Relaxed structures: In0.25Al0.3125Ga0.4375As/In0.375Al0.5Ga0.125As on In0.25Al0.75As(001)

Each layer is strained to the substrate's lattice, and an alloy is one quasirandom cell.

Bulk In0.25Al0.3125Ga0.4375As, strained in its (001) plane (5 Al, 16 As, 7 Ga and 4 In atoms), relaxed in r2SCAN+rVV10:
32
Lattice="8.1614 0 0 0 8.1614 0 0 0 11.5096" pbc="T T T"
Ga 4.102 4.101 0.687
Al 8.146 4.097 0.689
In 4.105 8.15 0.696
In 8.139 8.146 0.695
As 2.031 4.174 2.044
As 6.137 4.083 2.133
As 2.041 8.064 2.249
As 6.122 0.006 2.335
In 2.019 2.097 3.621
Ga 6.138 2.097 3.631
Ga 2.025 6.06 3.618
Ga 6.135 6.071 3.624
As 4.078 6.015 4.98
As 8.067 2.047 5.147
As 4.171 2.145 5.061
As 0 6.103 5.061
Ga 4.098 4.1 6.492
Ga 8.146 4.094 6.494
In 4.094 8.14 6.5
Al 8.144 8.14 6.508
As 2.042 4.08 7.868
As 6.121 4.09 7.892
As 1.945 0.001 7.997
As 6.213 8.152 8.02
Al 2.027 2.086 9.326
Al 6.135 2.084 9.334
Al 2.026 6.077 9.316
Ga 6.134 6.074 9.324
As 0.001 2.148 10.726
As 4.081 2.136 10.704
As 4.091 6.033 10.68
As 8.153 6.015 10.702

A superlattice of the two layers (18 Al, 48 As, 14 Ga and 16 In atoms), relaxed in r2SCAN:
96
Lattice="8.1614 0 0 0 8.1614 0 0 0 34.863" pbc="T T T"
Ga 4.147 4.1 0.745
Al 8.106 4.102 0.665
In 4.146 8.141 0.714
In 8.094 8.14 0.699
As 2.015 4.171 2.01
As 6.16 4.083 2.189
As 2.035 8.056 2.208
As 6.125 0.002 2.389
In 2.012 2.09 3.592
Ga 2.017 6.057 3.597
Ga 6.145 2.094 3.668
Ga 6.141 6.069 3.664
As 4.063 6.011 4.98
As 4.154 2.142 5.059
As 0.014 6.103 5.072
As 8.085 2.042 5.155
Ga 4.089 4.096 6.492
Ga 8.155 4.092 6.495
In 4.085 8.138 6.499
Al 8.152 8.138 6.512
As 2.04 4.078 7.872
As 6.122 4.085 7.882
As 6.215 8.149 8.01
As 1.941 8.16 8
Al 2.021 2.083 9.318
Al 6.14 2.08 9.325
Al 2.02 6.075 9.31
Ga 6.139 6.07 9.316
As 4.077 2.126 10.675
As 0.003 2.154 10.726
As 4.085 6.037 10.655
As 8.157 6.005 10.705
Ga 4.091 4.097 12.145
Al 8.152 4.094 12.215
In 4.095 8.149 12.185
In 8.151 8.147 12.193
As 6.094 4.082 13.6
As 2.066 4.168 13.553
As 6.119 0.006 13.802
As 2.045 8.068 13.759
In 2.065 2.096 15.146
Ga 6.097 2.096 15.087
Ga 2.068 6.062 15.125
Ga 6.101 6.071 15.077
As 8.036 2.151 16.55
As 8.138 6.003 16.456
As 4.115 6.099 16.543
As 4.208 2.057 16.634
Al 4.14 4.099 17.983
Al 8.093 4.101 17.986
Al 4.147 8.143 17.955
In 8.089 8.134 17.979
As 2.037 4.086 19.23
As 2.151 8.16 19.328
As 6.112 4.115 19.474
As 5.998 8.143 19.569
In 2.075 2.076 20.872
Ga 6.082 2.077 20.899
In 2.08 6.089 20.883
Al 6.085 6.099 20.945
As 8.073 2.045 22.313
As 8.081 6.126 22.33
As 4.166 2.15 22.431
As 4.165 6.013 22.451
In 4.104 0.007 23.924
In 8.137 0.01 23.926
Al 4.107 4.078 23.93
In 8.137 4.08 23.931
As 2.148 4.086 25.411
As 2.042 0.002 25.517
As 6.01 4.083 25.452
As 6.12 0.001 25.557
Al 6.092 2.069 26.849
Ga 2.079 2.071 26.853
Al 2.077 6.097 26.857
Al 6.09 6.096 26.855
As 8.152 2.144 28.172
As 8.152 6.017 28.174
As 4.101 2.035 28.294
As 4.097 6.133 28.298
Al 4.108 0.008 29.709
In 8.121 0.004 29.675
Al 4.105 4.079 29.665
Al 8.131 4.078 29.654
As 2.034 4.08 30.95
As 2.129 0.004 31.106
As 6.119 4.077 31.102
As 6.022 0.012 31.258
In 2.053 2.099 32.622
Ga 6.099 2.098 32.607
In 2.059 6.065 32.617
Al 6.103 6.073 32.563
As 8.036 6.027 34.038
As 8.055 2.132 34.083
As 4.178 2.152 34.13
As 4.208 6.006 34.088
